Relaxed point defects in HfNiGe (Pnma)

Each is one defect in a periodic cell, named by the atoms that it adds and removes. Nearby atoms may have rearranged, and its site needn't be the most stable one. Unless it was free, the lattice is the bulk crystal's, which may come from another functional.

One Hf vacancy (Ge16Hf15Ni16), relaxed in r2SCAN:
47
Lattice="-6.4901 0 7.2693 -6.4901 0 -7.2693 6.4901 -7.6963 0" pbc="T T T"
Ge -1.646 -4.879 -6.405
Hf -3.145 -2.895 -5.035
Ge -5.059 -0.913 -4.526
Ni -0.94 -4.748 -4.092
Ni -7.43 -1.024 -4.092
Ni 0.97 -6.734 -3.156
Ni -5.571 -2.866 -3.192
Ge -1.474 -6.734 -2.828
Ge -8.014 -2.9 -2.792
Ge -1.524 -2.872 -2.792
Hf -3.386 -0.956 -2.284
Hf -3.355 -4.839 -2.231
Hf -9.845 -0.933 -2.231
Hf -6.596 -4.803 -1.373
Hf -0.113 -4.811 -1.394
Hf -6.603 -0.961 -1.394
Ge 1.724 -6.734 -0.826
Ge -4.753 -2.871 -0.836
Ge -4.778 -6.734 -0.686
Ni -2.339 -6.734 -0.474
Ni -8.818 -2.915 -0.461
Ni -2.328 -2.857 -0.461
Ni 4.154 -6.734 -0.448
Ni -4.131 -4.77 0.458
Ni 2.365 -4.82 0.451
Ni -10.621 -1.003 0.458
Ni -4.125 -0.953 0.451
Ge -1.732 -4.802 0.819
Ge -8.222 -0.97 0.819
Ge -1.646 -0.893 0.864
Hf 0.108 -6.734 1.389
Hf -6.385 -2.873 1.379
Hf 0.105 -2.899 1.379
Hf -3.174 -6.734 2.22
Hf -3.145 -2.877 2.235
Hf 3.381 -6.734 2.251
Ge -5.059 -4.86 2.743
Ge 1.512 -4.819 2.815
Ge -4.978 -0.953 2.815
Ni -0.926 -4.824 3.176
Ni -7.416 -0.949 3.176
Ni 0.914 -6.734 4.141
Ni -5.571 -2.907 4.077
Ge -1.526 -6.734 4.469
Hf -3.386 -4.816 4.985
Hf -6.596 -0.97 5.897
Ge -4.753 -2.902 6.433

One Ni vacancy (Ge16Hf16Ni15), relaxed in r2SCAN:
47
Lattice="-6.4901 0 7.2693 -6.4901 0 -7.2693 6.4901 -7.6963 0" pbc="T T T"
Ge -1.73 -4.8 -6.441
Hf 0.112 -6.734 -5.865
Hf -3.145 -2.864 -5.035
Ge -4.999 -0.879 -4.412
Ni -0.944 -4.785 -4.102
Ni -7.434 -0.987 -4.102
Ni -5.572 -2.853 -3.173
Ge -1.477 -6.734 -2.845
Ge -8.008 -2.896 -2.817
Ge -1.518 -2.876 -2.817
Hf -3.356 -4.813 -2.252
Hf -9.846 -0.959 -2.252
Hf -3.338 -0.981 -2.217
Hf -6.602 -4.816 -1.382
Hf -0.105 -4.831 -1.415
Hf -6.595 -0.941 -1.415
Ge 1.739 -6.734 -0.859
Ge -4.763 -6.734 -0.819
Ge -4.769 -2.886 -0.822
Ni -2.344 -6.734 -0.467
Ni -8.819 -2.878 -0.467
Ni -2.329 -2.894 -0.467
Ni 4.166 -6.734 -0.445
Ni -4.141 -4.802 0.456
Ni 2.34 -4.81 0.47
Ni -10.631 -0.97 0.456
Ni -4.15 -0.962 0.47
Ge -1.703 -4.81 0.816
Ge -8.193 -0.962 0.816
Ge -1.73 -0.972 0.829
Hf 0.136 -6.734 1.383
Hf -6.364 -2.908 1.402
Hf 0.126 -2.864 1.402
Hf -3.133 -6.734 2.227
Hf 3.361 -6.734 2.246
Hf -3.145 -2.908 2.234
Ge 1.523 -4.8 2.815
Ge -4.968 -0.972 2.815
Ge -4.999 -4.894 2.857
Ni -0.9 -4.816 3.169
Ni -7.39 -0.956 3.169
Ni 0.904 -6.734 4.092
Ni -5.572 -2.919 4.096
Ge -1.532 -6.734 4.458
Hf -3.338 -4.791 5.052
Hf -6.602 -0.956 5.887
Ge -4.769 -2.887 6.447

One Ge vacancy (Ge15Hf16Ni16), relaxed in r2SCAN:
47
Lattice="-6.4901 0 7.2693 -6.4901 0 -7.2693 6.4901 -7.6963 0" pbc="T T T"
Ge -1.754 -4.806 -6.462
Hf 0.101 -6.734 -5.895
Hf -3.147 -2.883 -5.041
Ge -4.985 -0.957 -4.456
Ni -0.934 -4.802 -4.109
Ni -7.424 -0.97 -4.109
Ni 0.864 -6.734 -3.155
Ni -5.614 -2.878 -3.168
Ge -1.535 -6.734 -2.803
Ge -1.57 -2.846 -2.807
Hf -3.363 -4.79 -2.249
Hf -9.853 -0.982 -2.249
Hf -3.428 -0.799 -2.168
Hf -6.59 -4.779 -1.38
Hf -0.088 -4.816 -1.44
Hf -6.578 -0.956 -1.44
Ge -4.76 -6.734 -0.832
Ge 1.756 -2.947 -0.795
Ge -4.734 -2.826 -0.795
Ni -2.294 -6.734 -0.472
Ni 4.11 -6.734 -0.453
Ni -8.797 -2.854 -0.467
Ni -2.307 -2.919 -0.467
Ni 2.242 -5.022 0.42
Ni -4.14 -4.79 0.449
Ni -10.63 -0.983 0.449
Ni -4.248 -0.75 0.42
Ge -1.705 -4.834 0.824
Ge -1.754 -0.966 0.807
Ge -8.195 -0.939 0.824
Hf 0.223 -6.734 1.299
Hf -6.389 -2.888 1.392
Hf 0.101 -2.885 1.392
Hf 3.369 -6.734 2.246
Hf -3.147 -2.89 2.228
Hf -3.133 -6.734 2.268
Ge -4.985 -4.815 2.814
Ge 1.506 -4.807 2.819
Ge -4.984 -0.966 2.819
Ni -0.915 -4.828 3.17
Ni -7.405 -0.945 3.17
Ni 0.896 -6.734 4.071
Ni -5.614 -2.894 4.101
Ge -1.487 -6.734 4.484
Ge -1.57 -2.926 4.463
Hf -3.428 -4.973 5.101
Hf -6.59 -0.993 5.89
